Relaxed structures from a DFT study of these cases:
- bis(2,4-dimethylpentadienyl)ruthenium adsorbed on a full inhibitor layer of bis(dimethylamino)dimethylsilane (bound by SiMe2(NMe2)2 → SiC6H17N2* + ½ H2; 1.9 per nm²) on bare Ru(0001)
- the reaction Ru(dmpd)2 → C14H21Ru* + H* (by C-H scission; Ru(dmpd)2 = bis(2,4-dimethylpentadienyl)ruthenium) at a full inhibitor layer of bis(dimethylamino)dimethylsilane (bound by SiMe2(NMe2)2 → SiC6H17N2* + ½ H2; 1.9 per nm²) on bare Ru(0001)
- the reaction [C6H17N2Si]* + Ru(dmpd)2 → dmpd* + [C6H17N2Si]Ru(dmpd)* (Ru(dmpd)2 = bis(2,4-dimethylpentadienyl)ruthenium) at a full inhibitor layer of bis(dimethylamino)dimethylsilane (bound by SiMe2(NMe2)2 → SiC6H17N2* + ½ H2; 1.9 per nm²) on bare Ru(0001)
- bis(2,4-dimethylpentadienyl)ruthenium adsorbed on a full inhibitor layer of bis(dimethylamino)dimethylsilane (bound by SiMe2(NMe2)2 → SiC6H17N2* + ½ H2; 1.9 per nm²), less one molecule per cell, on bare Ru(0001)
- the reaction Ru(dmpd)2 → C14H21Ru* + H* (by C-H scission; Ru(dmpd)2 = bis(2,4-dimethylpentadienyl)ruthenium) at a full inhibitor layer of bis(dimethylamino)dimethylsilane (bound by SiMe2(NMe2)2 → SiC6H17N2* + ½ H2; 1.9 per nm²), less one molecule per cell, on bare Ru(0001)

They can include metastable forms and reference structures, such as a clean host or a free molecule. Learned potentials proposed many of the starting structures, and made any amorphous part.

A slab (C32H73N6Ru101Si3), relaxed in r2SCAN+rVV10 with the first 50 atoms held:
215
Lattice="13.485 0 0 -6.7425 11.6784 0 0 0 30" pbc="T T F"
Ru 0 1.557 6
Ru 2.697 1.557 6
Ru 5.394 1.557 6
Ru 8.091 1.557 6
Ru 10.788 1.557 6
Ru -1.349 3.893 6
Ru 1.348 3.893 6
Ru 4.045 3.893 6
Ru 6.742 3.893 6
Ru 9.439 3.893 6
Ru -2.697 6.229 6
Ru 0 6.229 6
Ru 2.697 6.229 6
Ru 5.394 6.229 6
Ru 8.091 6.229 6
Ru -4.046 8.564 6
Ru -1.349 8.564 6
Ru 1.348 8.564 6
Ru 4.045 8.564 6
Ru 6.742 8.564 6
Ru -5.394 10.9 6
Ru -2.697 10.9 6
Ru 0 10.9 6
Ru 2.697 10.9 6
Ru 5.394 10.9 6
Ru 1.348 0.779 8.126
Ru 4.045 0.779 8.126
Ru 6.742 0.779 8.126
Ru 9.439 0.779 8.126
Ru 12.136 0.779 8.126
Ru 0 3.114 8.126
Ru 2.697 3.114 8.126
Ru 5.394 3.114 8.126
Ru 8.091 3.114 8.126
Ru 10.788 3.114 8.126
Ru -1.349 5.45 8.126
Ru 1.348 5.45 8.126
Ru 4.045 5.45 8.126
Ru 6.742 5.45 8.126
Ru 9.439 5.45 8.126
Ru -2.697 7.786 8.126
Ru 0 7.786 8.126
Ru 2.697 7.786 8.126
Ru 5.394 7.786 8.126
Ru 8.091 7.786 8.126
Ru -4.046 10.121 8.126
Ru -1.349 10.121 8.126
Ru 1.348 10.121 8.126
Ru 4.045 10.121 8.126
Ru 6.742 10.121 8.126
Ru 2.692 1.556 10.249
Ru 5.394 1.56 10.249
Ru 8.086 1.555 10.239
Ru 2.705 6.221 10.25
Ru 8.086 6.224 10.249
Ru -1.35 8.584 10.213
Ru -5.398 10.905 10.235
Ru 2.698 10.901 10.248
Ru 5.393 10.902 10.245
Ru -0.01 1.563 10.269
Ru 10.801 1.559 10.254
Ru -1.341 3.881 10.252
Ru 1.346 3.888 10.262
Ru 4.058 3.892 10.259
Ru 6.73 3.9 10.273
Ru 9.444 3.892 10.251
Ru -2.703 6.227 10.255
Ru 0.004 6.231 10.253
Ru 5.398 6.218 10.254
Ru -4.049 8.563 10.252
Ru 1.347 8.562 10.261
Ru 4.042 8.566 10.257
Ru 6.742 8.566 10.251
Ru -2.683 10.901 10.252
Ru -0.012 10.896 10.254
Ru 4.046 0.744 12.288
Ru 6.747 0.735 12.289
Ru 1.394 0.776 12.281
Ru 9.404 0.76 12.269
Ru 2.68 3.095 12.276
Ru 8.1 3.106 12.266
Ru 10.739 3.109 12.344
Ru -1.357 5.438 12.28
Ru 1.354 5.474 12.275
Ru 9.442 5.467 12.281
Ru -2.717 7.79 12.32
Ru -0.004 7.789 12.317
Ru 2.683 7.796 12.296
Ru 5.384 7.825 12.275
Ru 8.112 7.816 12.28
Ru -4.085 10.144 12.285
Ru 1.385 10.135 12.307
Ru 4.029 10.087 12.291
Ru 6.764 10.088 12.279
Ru 12.137 0.733 12.365
Ru 0.019 3.136 12.408
Ru 5.405 3.088 12.373
Ru 4.018 5.466 12.357
Ru 6.773 5.488 12.384
Ru -1.349 10.118 12.414
C -1.415 8.657 13.987
H -0.556 7.864 14.119
H -2.375 7.987 14.133
C 10.41 2.948 14.47
H -1.467 5.041 14.505
C 3.875 5.586 14.511
H 0.841 0.419 14.569
N 12.208 0.584 14.624
N 5.449 3.043 14.633
H 5.712 7.567 14.628
H 9.56 2.312 14.743
H 3.355 2.842 14.666
N -0.188 3.338 14.73
N 6.789 5.714 14.662
H 7.476 7.709 14.738
H 4.421 10.424 14.734
H 6.425 1.2 14.815
H 4.253 1.32 14.78
H 7.519 2.58 14.753
H 0.262 5.399 14.78
H 3.839 6.632 14.839
H 6.722 10.582 14.81
H 10.139 0.176 14.914
H 10.228 3.932 14.909
H 2.951 5.132 14.876
H 8.876 5.888 14.85
H 1.663 10.258 14.884
H -3.636 10.389 14.903
C 4.228 2.367 15.107
H 8.26 4.247 15.057
C -0.56 4.73 15.054
C 6.609 7.125 15.078
C 6.725 11.649 15.078
C 6.567 2.235 15.152
Si 11.931 2.268 15.175
H 1.771 3.826 15.244
Si 5.355 4.765 15.181
H 1.488 7.748 15.178
C 4.368 11.432 15.175
H 1.442 2.095 15.269
C 8.058 5.287 15.276
C 1.033 3.071 15.508
Si -1.253 9.151 15.803
C 1.23 10.369 15.898
C -3.447 10.707 15.936
H 0.644 11.289 15.903
H 2.931 0.059 16.028
H -0.763 4.847 16.13
H 0.11 0.057 16.165
H 4.152 2.386 16.206
H 6.538 7.21 16.172
C 1.18 7.999 16.208
N -2.028 10.642 16.243
H 6.597 2.242 16.251
N 0.409 9.234 16.269
H 4.453 11.339 16.267
H 8.041 5.437 16.364
H -1.743 6.765 16.461
H 0.843 3.141 16.588
H 0.607 7.163 16.614
H -3.143 7.803 16.637
H -4.059 10.083 16.611
H 2.066 10.473 16.604
C -2.058 7.759 16.781
H 2.093 8.105 16.799
H 4.826 8.694 16.904
C 11.897 2.186 17.063
C 5.428 4.687 17.064
H 6.225 9.83 17.157
H 10.948 1.752 17.388
H -0.786 1.588 17.504
H -1.534 3.188 17.498
H 6.227 4.053 17.456
H 4.481 4.311 17.462
H 5.568 5.686 17.483
H 4.702 0.545 17.622
H 3.986 7.264 17.611
C -1.756 11.165 17.572
C 4.471 8.217 17.808
H -0.695 11.082 17.808
H -1.856 7.854 17.852
H 8.121 7.159 18.102
C 6.623 9.966 18.15
H -5.805 10.219 18.16
H -2.321 10.639 18.361
H 1.727 9.005 18.914
C 3.861 8.989 18.851
C 7.52 7.004 18.996
H -4.123 8.923 18.969
H 7.226 5.974 19.134
C 5.845 10.532 19.198
H 2.436 7.464 19.365
Ru 5.892 8.366 19.435
C 4.5 10.114 19.433
C 2.558 8.543 19.459
H -0.483 0.869 19.793
C -4.329 8.659 20.006
C 7.912 7.819 20.109
H 5.734 5.714 20.167
H -5.955 11.402 20.203
C 6.449 11.53 20.15
H 3.998 10.563 20.288
H -3.471 8.077 20.36
C 5.194 6.588 20.501
H 2.469 8.822 20.51
H 4.126 6.421 20.608
H -4.384 9.572 20.601
H 6.034 11.445 21.156
C 7.105 7.98 21.264
C 5.768 7.503 21.429
H 7.45 8.711 21.992
H 3.897 8.073 22.309
C 4.956 8.055 22.569
H 5.267 9.063 22.848
H 5.061 7.412 23.449

A slab (C32H73N6Ru101Si3), relaxed in r2SCAN+rVV10 with the first 50 atoms held:
215
Lattice="13.485 0 0 -6.7425 11.6784 0 0 0 30" pbc="T T F"
Ru 0 1.557 6
Ru 2.697 1.557 6
Ru 5.394 1.557 6
Ru 8.091 1.557 6
Ru 10.788 1.557 6
Ru -1.349 3.893 6
Ru 1.348 3.893 6
Ru 4.045 3.893 6
Ru 6.742 3.893 6
Ru 9.439 3.893 6
Ru -2.697 6.229 6
Ru 0 6.229 6
Ru 2.697 6.229 6
Ru 5.394 6.229 6
Ru 8.091 6.229 6
Ru -4.046 8.564 6
Ru -1.349 8.564 6
Ru 1.348 8.564 6
Ru 4.045 8.564 6
Ru 6.742 8.564 6
Ru -5.394 10.9 6
Ru -2.697 10.9 6
Ru 0 10.9 6
Ru 2.697 10.9 6
Ru 5.394 10.9 6
Ru 1.348 0.779 8.126
Ru 4.045 0.779 8.126
Ru 6.742 0.779 8.126
Ru 9.439 0.779 8.126
Ru 12.136 0.779 8.126
Ru 0 3.114 8.126
Ru 2.697 3.114 8.126
Ru 5.394 3.114 8.126
Ru 8.091 3.114 8.126
Ru 10.788 3.114 8.126
Ru -1.349 5.45 8.126
Ru 1.348 5.45 8.126
Ru 4.045 5.45 8.126
Ru 6.742 5.45 8.126
Ru 9.439 5.45 8.126
Ru -2.697 7.786 8.126
Ru 0 7.786 8.126
Ru 2.697 7.786 8.126
Ru 5.394 7.786 8.126
Ru 8.091 7.786 8.126
Ru -4.046 10.121 8.126
Ru -1.349 10.121 8.126
Ru 1.348 10.121 8.126
Ru 4.045 10.121 8.126
Ru 6.742 10.121 8.126
Ru 8.082 1.553 10.245
Ru -1.341 3.887 10.241
Ru 9.443 3.897 10.244
Ru 2.701 6.219 10.249
Ru 8.085 6.221 10.246
Ru -1.351 8.583 10.215
Ru 6.744 8.563 10.246
Ru -5.396 10.905 10.232
Ru -2.683 10.901 10.248
Ru 5.392 10.899 10.239
Ru -0.008 1.564 10.27
Ru 2.692 1.556 10.251
Ru 5.395 1.561 10.255
Ru 10.806 1.557 10.251
Ru 1.341 3.886 10.269
Ru 4.052 3.892 10.259
Ru 6.725 3.9 10.275
Ru -2.705 6.234 10.258
Ru 0.004 6.228 10.26
Ru 5.395 6.218 10.253
Ru -4.045 8.561 10.257
Ru 1.347 8.567 10.265
Ru 4.042 8.566 10.254
Ru -0.008 10.901 10.251
Ru 2.696 10.904 10.257
Ru 4.054 0.739 12.283
Ru 6.73 0.739 12.294
Ru 1.392 0.776 12.283
Ru 9.435 0.791 12.311
Ru 2.666 3.097 12.284
Ru 8.087 3.124 12.261
Ru 10.736 3.084 12.303
Ru -1.361 5.43 12.29
Ru 1.348 5.465 12.284
Ru 9.436 5.466 12.279
Ru -2.709 7.797 12.333
Ru 0 7.791 12.314
Ru 2.682 7.796 12.295
Ru 5.39 7.827 12.27
Ru 8.111 7.806 12.279
Ru -4.08 10.14 12.283
Ru 1.379 10.133 12.301
Ru 4.029 10.084 12.291
Ru 6.771 10.078 12.269
Ru 12.178 0.698 12.362
Ru -0.014 3.138 12.414
Ru 5.378 3.096 12.377
Ru 4.01 5.478 12.353
Ru 6.77 5.484 12.387
Ru -1.337 10.12 12.414
C -1.344 8.678 14.009
H -0.485 7.882 14.129
C 10.154 2.326 14.234
H -2.3 8.029 14.183
H 9.639 1.326 14.33
H -2.055 4.775 14.358
C 3.856 5.678 14.503
N 12.351 0.474 14.639
H 0.969 0.776 14.572
H 3.167 3.075 14.633
N 5.288 3.079 14.643
H 3.927 1.473 14.745
N -0.508 3.352 14.749
H -0.423 5.459 14.69
N 6.793 5.675 14.669
H 5.816 7.578 14.682
H 7.586 7.632 14.744
H -3.473 10.49 14.73
H 7.308 2.437 14.841
H 9.499 3.009 14.778
H 8.891 5.695 14.835
H 3.852 6.73 14.815
H 5.036 10.133 14.794
H 7.198 10.782 14.816
H 6.092 1.163 14.876
H 2.918 5.252 14.871
H 1.991 8.631 14.897
H 3.689 11.261 14.924
C -1.137 4.672 14.967
H 1.442 11.171 15.005
C 0.229 0.144 15.083
Si 11.751 2.086 15.104
C 3.995 2.514 15.081
H 8.143 4.109 15.074
C 6.701 7.087 15.103
C 6.315 2.184 15.207
Si 5.303 4.806 15.182
C 4.728 11.102 15.208
H 1.323 4.172 15.334
C 8.033 5.167 15.277
H 1.244 2.42 15.517
C 0.68 3.34 15.625
Si -1.073 9.243 15.793
C -3.418 10.611 15.82
C 1.583 8.582 15.924
H -1.419 4.824 16.019
C 1.13 10.934 16.039
H 1.174 7.579 16.065
H -3.888 11.571 16.067
H 0.339 0.254 16.172
H 3.896 2.534 16.178
H 6.67 7.157 16.201
N 0.575 9.603 16.158
H 7.141 0.001 16.344
H 6.303 2.203 16.307
H -4.025 9.818 16.287
N -2.036 10.608 16.262
H 4.812 11.068 16.302
H 8.036 5.33 16.363
H -2.564 7.432 16.637
H 2.419 8.709 16.619
H 0.397 3.472 16.679
H 2.013 11.026 16.688
H -0.883 6.923 16.751
C -1.551 7.776 16.874
H 4.969 8.47 16.926
H 6.544 9.416 16.932
C 11.524 2.08 16.976
C 5.375 4.74 17.065
H 10.661 1.461 17.234
H 11.322 3.086 17.355
H 12.385 1.688 17.523
H 6.189 4.127 17.463
H 4.438 4.347 17.467
H 5.495 5.745 17.48
C -1.933 11.025 17.652
H 4.503 0.396 17.754
H 3.893 7.397 17.896
H -1.527 8.061 17.93
C 4.547 8.264 17.9
C 6.979 9.628 17.899
H -5.421 9.674 17.879
H -0.906 10.931 18.01
H -2.578 10.428 18.32
H 7.894 6.61 18.398
C 4.113 9.331 18.754
H 2.008 9.683 18.753
C 6.353 10.52 18.815
H -3.988 8.233 18.878
H 0.487 0.795 18.962
C 4.959 10.415 19.111
C 7.323 6.759 19.311
C 2.764 9.248 19.416
Ru 6.013 8.477 19.471
H 2.477 8.209 19.577
C -6.32 11.552 19.552
H 6.828 5.862 19.651
H -5.299 11.198 19.698
C -4.191 8.221 19.95
H 4.566 11.107 19.852
C 7.917 7.683 20.231
H -4.039 9.225 20.349
H -3.446 7.561 20.406
H 2.728 9.779 20.369
H -0.007 0.125 20.523
H 5.382 6.11 20.743
C 5.036 7.122 20.889
H 3.962 7.197 21.033
C 7.211 8.233 21.333
C 5.817 8.075 21.601
H 7.726 9.012 21.891
H 4.137 9.181 22.346
C 5.18 8.999 22.604
H 5.698 9.958 22.668
H 5.193 8.539 23.597

A slab (C32H73N6Ru101Si3), relaxed in r2SCAN+rVV10 with the first 50 atoms held:
215
Lattice="13.485 0 0 -6.7425 11.6784 0 0 0 30" pbc="T T F"
Ru 0 1.557 6
Ru 2.697 1.557 6
Ru 5.394 1.557 6
Ru 8.091 1.557 6
Ru 10.788 1.557 6
Ru -1.349 3.893 6
Ru 1.348 3.893 6
Ru 4.045 3.893 6
Ru 6.742 3.893 6
Ru 9.439 3.893 6
Ru -2.697 6.229 6
Ru 0 6.229 6
Ru 2.697 6.229 6
Ru 5.394 6.229 6
Ru 8.091 6.229 6
Ru -4.046 8.564 6
Ru -1.349 8.564 6
Ru 1.348 8.564 6
Ru 4.045 8.564 6
Ru 6.742 8.564 6
Ru -5.394 10.9 6
Ru -2.697 10.9 6
Ru 0 10.9 6
Ru 2.697 10.9 6
Ru 5.394 10.9 6
Ru 1.348 0.779 8.126
Ru 4.045 0.779 8.126
Ru 6.742 0.779 8.126
Ru 9.439 0.779 8.126
Ru 12.136 0.779 8.126
Ru 0 3.114 8.126
Ru 2.697 3.114 8.126
Ru 5.394 3.114 8.126
Ru 8.091 3.114 8.126
Ru 10.788 3.114 8.126
Ru -1.349 5.45 8.126
Ru 1.348 5.45 8.126
Ru 4.045 5.45 8.126
Ru 6.742 5.45 8.126
Ru 9.439 5.45 8.126
Ru -2.697 7.786 8.126
Ru 0 7.786 8.126
Ru 2.697 7.786 8.126
Ru 5.394 7.786 8.126
Ru 8.091 7.786 8.126
Ru -4.046 10.121 8.126
Ru -1.349 10.121 8.126
Ru 1.348 10.121 8.126
Ru 4.045 10.121 8.126
Ru 6.742 10.121 8.126
Ru 2.694 1.557 10.245
Ru 10.802 1.561 10.247
Ru -1.342 3.883 10.25
Ru -0.003 6.221 10.25
Ru 2.704 6.222 10.25
Ru 5.399 6.221 10.243
Ru -4.046 8.564 10.249
Ru -1.351 8.563 10.247
Ru 1.354 8.569 10.246
Ru 6.746 8.572 10.243
Ru -5.396 10.904 10.243
Ru 0.015 10.891 10.227
Ru 2.695 10.89 10.239
Ru -0.007 1.565 10.27
Ru 5.402 1.56 10.267
Ru 8.085 1.558 10.257
Ru 1.346 3.887 10.257
Ru 4.062 3.888 10.256
Ru 6.735 3.903 10.276
Ru 9.444 3.892 10.253
Ru -2.698 6.231 10.253
Ru 8.084 6.231 10.259
Ru 4.043 8.57 10.252
Ru -2.7 10.903 10.253
Ru 5.395 10.907 10.25
Ru 6.757 0.744 12.313
Ru 1.386 0.758 12.286
Ru 4.003 0.772 12.282
Ru 9.426 0.778 12.263
Ru 2.691 3.086 12.271
Ru 8.097 3.119 12.28
Ru 10.742 3.136 12.331
Ru -1.367 5.484 12.279
Ru 1.35 5.473 12.271
Ru 4.004 5.467 12.319
Ru 9.442 5.461 12.285
Ru -0.008 7.747 12.281
Ru -2.686 7.771 12.328
Ru 2.683 7.806 12.286
Ru 5.388 7.827 12.272
Ru 8.113 7.82 12.305
Ru -1.334 10.123 12.303
Ru 4.022 10.083 12.28
Ru 6.741 10.123 12.283
Ru -4.057 10.152 12.332
Ru 12.129 0.757 12.365
Ru 0.014 3.129 12.399
Ru 5.411 3.101 12.39
Ru 6.749 5.504 12.377
Ru 1.337 10.099 12.384
H -4.022 8.592 13.392
H -0.999 10.26 14.137
C 0.122 10.597 14.08
H 6.831 0.015 14.321
C 10.419 3.242 14.446
C 3.705 5.585 14.434
H 9.786 0.631 14.485
H 5.493 7.613 14.511
N 11.931 0.682 14.597
H 3.348 2.884 14.649
N 6.64 5.801 14.631
H 3.845 10.72 14.599
N 5.424 3.133 14.697
N -0.137 3.256 14.716
H -1.177 5.128 14.669
H 7.26 7.823 14.693
H 4.248 1.385 14.78
H 7.471 2.565 14.752
H 9.502 2.75 14.786
H 10.383 4.271 14.822
H 2.814 5.054 14.783
H 0.587 5.236 14.79
H 3.595 6.617 14.788
H -0.384 7.609 14.794
C 10.626 0.083 14.945
H 1.381 7.516 14.895
H 6.089 10.481 14.862
H 0.47 0.15 14.984
H 1.442 1.86 14.966
H 8.182 4.41 15.023
H 8.699 6.096 14.968
C 6.401 7.215 14.998
C 4.209 2.424 15.127
C -0.288 4.671 15.121
Si 11.851 2.389 15.163
Si 5.211 4.86 15.161
C 6.208 11.505 15.242
C 7.903 5.419 15.296
C 6.571 2.472 15.361
H 1.799 3.521 15.448
C 0.489 7.874 15.413
H 6.353 1.411 15.468
C 1.037 2.747 15.453
H -2.094 11.167 15.53
H 3.162 8.638 15.624
Si 0.492 9.71 15.717
H 10.47 0.087 16.027
H 6.279 7.327 16.084
H -2.576 8.029 16.086
H 4.084 2.43 16.22
H -0.366 4.768 16.214
H 6.08 11.489 16.333
H 6.757 2.876 16.362
H 7.817 5.503 16.385
H 0.389 7.329 16.358
H 0.798 2.53 16.502
C 3.063 9.134 16.592
N 1.956 10.07 16.577
C -1.992 10.877 16.575
H -1.787 6.454 16.656
C -2.628 7.131 16.691
H 4.007 9.661 16.781
N -0.779 10.133 16.807
H -2.875 10.276 16.831
C 11.745 2.35 17.044
C 5.129 4.913 17.04
H -4.634 8.758 17.08
H 4.71 0.109 17.192
H 10.739 2.038 17.336
H -1.62 3.365 17.434
H 4.191 4.455 17.366
H 5.105 5.949 17.388
H 2.959 8.365 17.374
C -3.684 6.878 17.542
H 12.457 1.707 17.565
H 5.941 4.421 17.577
C 8.728 7.845 17.663
C 1.973 10.962 17.719
H 1.128 11.65 17.678
H 5.895 8.882 17.803
H 2.899 11.553 17.754
C -0.749 9.561 18.138
H -1.641 8.948 18.316
H 0.126 8.919 18.268
H 7.239 9.919 18.298
H 8.996 5.045 18.433
C 9.789 5.785 18.512
C 7.599 7.789 18.503
C 6.701 8.999 18.537
H -2.726 5.299 18.626
H 1.915 10.415 18.672
H -0.705 10.342 18.912
H 7.346 5.661 18.996
C 7.325 6.673 19.373
H 6.228 9.109 19.512
H -2.901 10.691 19.565
Ru -4.196 7.394 19.852
H -4.622 10.91 19.923
H -0.675 6.86 20.026
H 6.524 6.842 20.089
C -3.659 10.622 20.345
H -1.417 5.319 20.493
H -1.652 8.901 20.581
C -1.218 6.34 20.819
C -3.743 9.24 20.937
C -2.556 8.443 20.973
H -3.414 11.353 21.123
C -2.5 7.041 21.186
H 7.633 9.339 21.196
C -4.98 8.726 21.408
H 9.962 5.2 21.502
C 9.842 6.275 21.599
H -0.567 6.277 21.696
H 8.438 8.195 22.346
H 9.263 6.559 22.466

A slab (C32H73N6Ru101Si3), relaxed in r2SCAN+rVV10 with the first 50 atoms held:
215
Lattice="13.485 0 0 -6.7425 11.6784 0 0 0 30" pbc="T T F"
Ru 0 1.557 6
Ru 2.697 1.557 6
Ru 5.394 1.557 6
Ru 8.091 1.557 6
Ru 10.788 1.557 6
Ru -1.349 3.893 6
Ru 1.348 3.893 6
Ru 4.045 3.893 6
Ru 6.742 3.893 6
Ru 9.439 3.893 6
Ru -2.697 6.229 6
Ru 0 6.229 6
Ru 2.697 6.229 6
Ru 5.394 6.229 6
Ru 8.091 6.229 6
Ru -4.046 8.564 6
Ru -1.349 8.564 6
Ru 1.348 8.564 6
Ru 4.045 8.564 6
Ru 6.742 8.564 6
Ru -5.394 10.9 6
Ru -2.697 10.9 6
Ru 0 10.9 6
Ru 2.697 10.9 6
Ru 5.394 10.9 6
Ru 1.348 0.779 8.126
Ru 4.045 0.779 8.126
Ru 6.742 0.779 8.126
Ru 9.439 0.779 8.126
Ru 12.136 0.779 8.126
Ru 0 3.114 8.126
Ru 2.697 3.114 8.126
Ru 5.394 3.114 8.126
Ru 8.091 3.114 8.126
Ru 10.788 3.114 8.126
Ru -1.349 5.45 8.126
Ru 1.348 5.45 8.126
Ru 4.045 5.45 8.126
Ru 6.742 5.45 8.126
Ru 9.439 5.45 8.126
Ru -2.697 7.786 8.126
Ru 0 7.786 8.126
Ru 2.697 7.786 8.126
Ru 5.394 7.786 8.126
Ru 8.091 7.786 8.126
Ru -4.046 10.121 8.126
Ru -1.349 10.121 8.126
Ru 1.348 10.121 8.126
Ru 4.045 10.121 8.126
Ru 6.742 10.121 8.126
Ru 2.698 1.558 10.249
Ru 10.801 1.564 10.248
Ru 1.347 3.889 10.248
Ru -2.699 6.232 10.25
Ru 5.397 6.217 10.248
Ru -4.046 8.566 10.244
Ru -1.35 8.563 10.24
Ru 1.353 8.565 10.24
Ru 4.043 8.569 10.25
Ru 6.745 8.571 10.242
Ru 0.014 10.888 10.229
Ru 2.699 10.888 10.238
Ru -0.008 1.559 10.268
Ru 5.399 1.56 10.267
Ru 8.084 1.556 10.252
Ru -1.344 3.878 10.252
Ru 4.063 3.891 10.269
Ru 6.734 3.907 10.273
Ru 9.445 3.891 10.257
Ru -0.003 6.226 10.251
Ru 2.704 6.222 10.258
Ru 8.085 6.233 10.259
Ru -5.395 10.902 10.252
Ru -2.699 10.903 10.251
Ru 5.393 10.906 10.252
Ru 1.378 0.742 12.286
Ru 6.749 0.735 12.296
Ru 4.006 0.779 12.286
Ru 9.434 0.779 12.27
Ru 2.712 3.08 12.272
Ru 8.097 3.123 12.275
Ru 10.762 3.161 12.343
Ru 4.008 5.438 12.337
Ru -1.349 5.492 12.276
Ru 1.336 5.482 12.275
Ru 9.441 5.464 12.283
Ru -0.013 7.745 12.28
Ru -2.672 7.765 12.327
Ru 2.674 7.804 12.289
Ru 5.389 7.819 12.283
Ru 8.122 7.824 12.297
Ru -1.329 10.122 12.307
Ru 4.026 10.087 12.269
Ru 6.743 10.131 12.289
Ru -4.054 10.153 12.333
Ru 12.109 0.756 12.378
Ru 0.024 3.117 12.374
Ru 5.414 3.089 12.396
Ru 6.761 5.509 12.376
Ru 1.33 10.097 12.362
H -4.011 8.571 13.382
C 0.139 10.582 14.097
H -0.975 10.292 14.166
H 9.619 1.088 14.299
H 5.125 7.426 14.308
H 7.798 3.324 14.428
H 0.143 11.673 14.351
C 10.627 3.469 14.479
C 3.746 5.288 14.474
N 11.724 0.742 14.608
N 0.049 3.096 14.647
N 6.619 5.913 14.638
H 6.824 8.024 14.559
H 3.367 11.053 14.604
N 5.721 3.107 14.694
H 3.015 4.523 14.746
H 1.215 1.322 14.781
H 2.106 2.828 14.782
H 10.758 4.518 14.77
H 1.059 4.95 14.79
H 1.803 7.622 14.789
C 10.305 0.418 14.866
H 7.281 1.695 14.912
H 9.675 3.146 14.907
H -0.692 5.077 14.861
H 3.385 6.221 14.914
C 6.081 7.278 14.858
H 5.495 10.408 14.932
H 4.956 1.159 14.958
H 8.565 6.649 14.953
C 7.099 2.757 15.062
H 3.033 8.848 15.097
C 1.203 2.347 15.16
H 3.791 2.443 15.243
Si 11.953 2.434 15.165
C 0.156 4.472 15.181
Si 5.334 4.789 15.191
H 8.412 4.924 15.247
H 6.824 11.517 15.197
C 5.756 11.392 15.338
C 4.826 2.157 15.39
C 7.909 5.877 15.367
H -2.621 8.826 15.439
C 2.117 8.402 15.495
Si 0.736 9.644 15.641
H 10.03 0.553 15.919
H 5.841 7.467 15.915
H -1.389 6.816 16.018
H -4.99 8.775 15.977
H -1.988 10.387 15.964
H 7.323 2.999 16.111
H -4.486 10.544 16.144
N -0.648 8.768 16.194
C -1.986 9.319 16.191
H 1.23 2.343 16.26
H 0.214 4.463 16.278
H 7.76 6.075 16.435
H 5.523 11.408 16.408
H 5.044 2.125 16.465
H 0.308 6.924 16.514
H 2.348 7.931 16.456
C -5.116 9.726 16.474
C -0.67 7.389 16.622
H 6.246 0.234 16.718
N 1.311 10.848 16.774
C 11.983 2.369 17.044
C 5.364 4.821 17.074
H -2.473 9.195 17.166
H 3.203 10.019 17.204
C 7.059 0.012 17.409
H 11.072 1.897 17.422
H 5.318 5.853 17.436
H -0.66 1.81 17.459
H -1.478 3.38 17.458
H 4.48 4.312 17.468
H 6.243 4.358 17.53
C 7.502 9.865 17.548
H 7.5 0.967 17.727
H -0.978 7.296 17.675
C 2.39 10.549 17.701
H 7.081 7.775 17.779
H 1.378 0.227 17.877
H -3.83 6.96 18.13
H 2.804 11.481 18.107
C 6.795 8.752 18.166
H 5.721 8.84 18.3
C -6.026 11.131 18.264
H -0.125 11.218 18.301
H 2.061 9.945 18.562
H 8.275 6.122 18.872
C 9.237 6.596 19.072
H -2.487 11.038 19.079
H -2.703 8.676 19.254
H 9.904 5.822 19.465
C 6.819 11.415 19.488
H 5.226 9.918 19.723
H 1.29 1.518 19.772
Ru 7.943 9.542 19.808
H -0.458 1.765 19.892
C -3.461 8.757 20.03
C 0.357 1.073 20.126
C -4.403 7.698 20.091
C -2.721 11.156 20.139
C 6.029 10.454 20.209
H 3.533 0.441 20.284
C -3.6 10.042 20.644
H 7.19 6.961 20.735
H -1.778 11.179 20.696
C 7.939 7.717 20.957
H 0.399 0.984 21.211
H 5.789 10.743 21.229
C -4.579 10.272 21.648
H -4.715 11.309 21.943
H 8.037 7.92 22.013
H -4.731 9.569 22.453
